Relaxed structures: Lu3CuO6

A uniaxial stress strained Lu3CuO6 along [010]. Positive strain is tensile. Indices refer to the conventional cell of the ordered crystal (P-1). The atoms and the rest of the lattice relaxed, so that the only stress is the imposed one.

Lu3CuO6 (P-1), relaxed in r2SCAN (VASP):
{"group": "P-1", "cell": {"a": 3.469, "b": 5.331, "c": 6.803, "alpha": 90.31, "beta": 102.2, "gamma": 91.83}, "sites": [["Cu", "1b", 0, 0, 0.5], ["Lu", "1a", 0, 0, 0], ["Lu", "2i", 0.3902, 0.4656, 0.731], ["O", "2i", 0.1267, 0.8109, 0.2967], ["O", "2i", 0.1556, 0.3022, 0.394], ["O", "2i", 0.4746, 0.7417, 0.9731]]}

Lu3CuO6 (P-1), relaxed in PBEsol (VASP):
{"group": "P-1", "cell": {"a": 3.458, "b": 5.308, "c": 6.761, "alpha": 90.29, "beta": 102.24, "gamma": 91.94}, "sites": [["Cu", "1b", 0, 0, 0.5], ["Lu", "1a", 0, 0, 0], ["Lu", "2i", 0.3903, 0.4657, 0.731], ["O", "2i", 0.1288, 0.8096, 0.2967], ["O", "2i", 0.1548, 0.3032, 0.3929], ["O", "2i", 0.4742, 0.7419, 0.9738]]}

Lu3CuO6 (P-1), -3% uniaxial strain along [010], relaxed in r2SCAN (VASP):
{"group": "P-1", "cell": {"a": 3.502, "b": 5.171, "c": 6.859, "alpha": 90.27, "beta": 102.13, "gamma": 91.13}, "sites": [["Cu", "1b", 0, 0, 0.5], ["Lu", "1a", 0, 0, 0], ["Lu", "2i", 0.3922, 0.4664, 0.7306], ["O", "2i", 0.1212, 0.8099, 0.2952], ["O", "2i", 0.1591, 0.3033, 0.3952], ["O", "2i", 0.4774, 0.7428, 0.9719]]}

Lu3CuO6 (P-1), -3% uniaxial strain along [010], relaxed in PBEsol (VASP):
{"group": "P-1", "cell": {"a": 3.489, "b": 5.149, "c": 6.821, "alpha": 90.28, "beta": 102.16, "gamma": 91.22}, "sites": [["Cu", "1b", 0, 0, 0.5], ["Lu", "1a", 0, 0, 0], ["Lu", "2i", 0.3908, 0.4662, 0.7307], ["O", "2i", 0.1241, 0.8091, 0.2951], ["O", "2i", 0.1587, 0.3044, 0.3941], ["O", "2i", 0.4774, 0.7428, 0.9726]]}

Lu3CuO6 (P-1), -1.5% uniaxial strain along [010], relaxed in r2SCAN (VASP):
{"group": "P-1", "cell": {"a": 3.486, "b": 5.251, "c": 6.829, "alpha": 90.3, "beta": 102.19, "gamma": 91.51}, "sites": [["Cu", "1b", 0, 0, 0.5], ["Lu", "1a", 0, 0, 0], ["Lu", "2i", 0.3914, 0.4658, 0.7308], ["O", "2i", 0.1242, 0.8103, 0.296], ["O", "2i", 0.157, 0.3026, 0.3944], ["O", "2i", 0.4759, 0.7423, 0.9726]]}

Lu3CuO6 (P-1), -1.5% uniaxial strain along [010], relaxed in PBEsol (VASP):
{"group": "P-1", "cell": {"a": 3.474, "b": 5.229, "c": 6.789, "alpha": 90.29, "beta": 102.21, "gamma": 91.6}, "sites": [["Cu", "1b", 0, 0, 0.5], ["Lu", "1a", 0, 0, 0], ["Lu", "2i", 0.3906, 0.466, 0.7308], ["O", "2i", 0.1267, 0.8092, 0.296], ["O", "2i", 0.1565, 0.3036, 0.3933], ["O", "2i", 0.4758, 0.7424, 0.9733]]}

Lu3CuO6 (P-1), +1.5% uniaxial strain along [010], relaxed in r2SCAN (VASP):
{"group": "P-1", "cell": {"a": 3.454, "b": 5.411, "c": 6.78, "alpha": 90.29, "beta": 102.2, "gamma": 92.16}, "sites": [["Cu", "1b", 0, 0, 0.5], ["Lu", "1a", 0, 0, 0], ["Lu", "2i", 0.3894, 0.4654, 0.7311], ["O", "2i", 0.1289, 0.8117, 0.2973], ["O", "2i", 0.1543, 0.3022, 0.3938], ["O", "2i", 0.4731, 0.7413, 0.9735]]}

Lu3CuO6 (P-1), +1.5% uniaxial strain along [010], relaxed in PBEsol (VASP):
{"group": "P-1", "cell": {"a": 3.442, "b": 5.388, "c": 6.737, "alpha": 90.29, "beta": 102.25, "gamma": 92.3}, "sites": [["Cu", "1b", 0, 0, 0.5], ["Lu", "1a", 0, 0, 0], ["Lu", "2i", 0.39, 0.4652, 0.7311], ["O", "2i", 0.1309, 0.8104, 0.2972], ["O", "2i", 0.1534, 0.3032, 0.3927], ["O", "2i", 0.4725, 0.7414, 0.974]]}

Lu3CuO6 (P-1), +3% uniaxial strain along [010], relaxed in r2SCAN (VASP):
{"group": "P-1", "cell": {"a": 3.439, "b": 5.491, "c": 6.76, "alpha": 90.31, "beta": 102.22, "gamma": 92.54}, "sites": [["Cu", "1b", 0, 0, 0.5], ["Lu", "1a", 0, 0, 0], ["Lu", "2i", 0.3894, 0.4642, 0.7313], ["O", "2i", 0.1309, 0.8131, 0.2976], ["O", "2i", 0.1529, 0.3028, 0.394], ["O", "2i", 0.4711, 0.7407, 0.9735]]}

Lu3CuO6 (P-1), +3% uniaxial strain along [010], relaxed in PBEsol (VASP):
{"group": "P-1", "cell": {"a": 3.427, "b": 5.468, "c": 6.714, "alpha": 90.28, "beta": 102.25, "gamma": 92.66}, "sites": [["Cu", "1b", 0, 0, 0.5], ["Lu", "1a", 0, 0, 0], ["Lu", "2i", 0.3896, 0.4646, 0.7312], ["O", "2i", 0.1329, 0.8115, 0.2976], ["O", "2i", 0.1522, 0.3035, 0.3929], ["O", "2i", 0.4707, 0.741, 0.9741]]}

Lu3CuO6 (P-1), +3% uniaxial strain along [010], other dimensions held, relaxed in r2SCAN (VASP):
{"group": "P-1", "cell": {"a": 3.469, "b": 5.491, "c": 6.803, "alpha": 90.32, "beta": 102.2, "gamma": 91.89}, "sites": [["Cu", "1b", 0, 0, 0.5], ["Lu", "1a", 0, 0, 0], ["Lu", "2i", 0.3896, 0.4641, 0.7315], ["O", "2i", 0.125, 0.8119, 0.2966], ["O", "2i", 0.154, 0.3027, 0.3949], ["O", "2i", 0.4742, 0.7413, 0.9731]]}

Lu3CuO6 (P-1), +3% uniaxial strain along [010], other dimensions held, relaxed in PBEsol (VASP):
{"group": "P-1", "cell": {"a": 3.458, "b": 5.468, "c": 6.761, "alpha": 90.3, "beta": 102.24, "gamma": 92.0}, "sites": [["Cu", "1b", 0, 0, 0.5], ["Lu", "1a", 0, 0, 0], ["Lu", "2i", 0.3899, 0.4647, 0.7314], ["O", "2i", 0.1266, 0.8103, 0.2964], ["O", "2i", 0.1531, 0.3036, 0.3939], ["O", "2i", 0.4739, 0.7415, 0.9737]]}
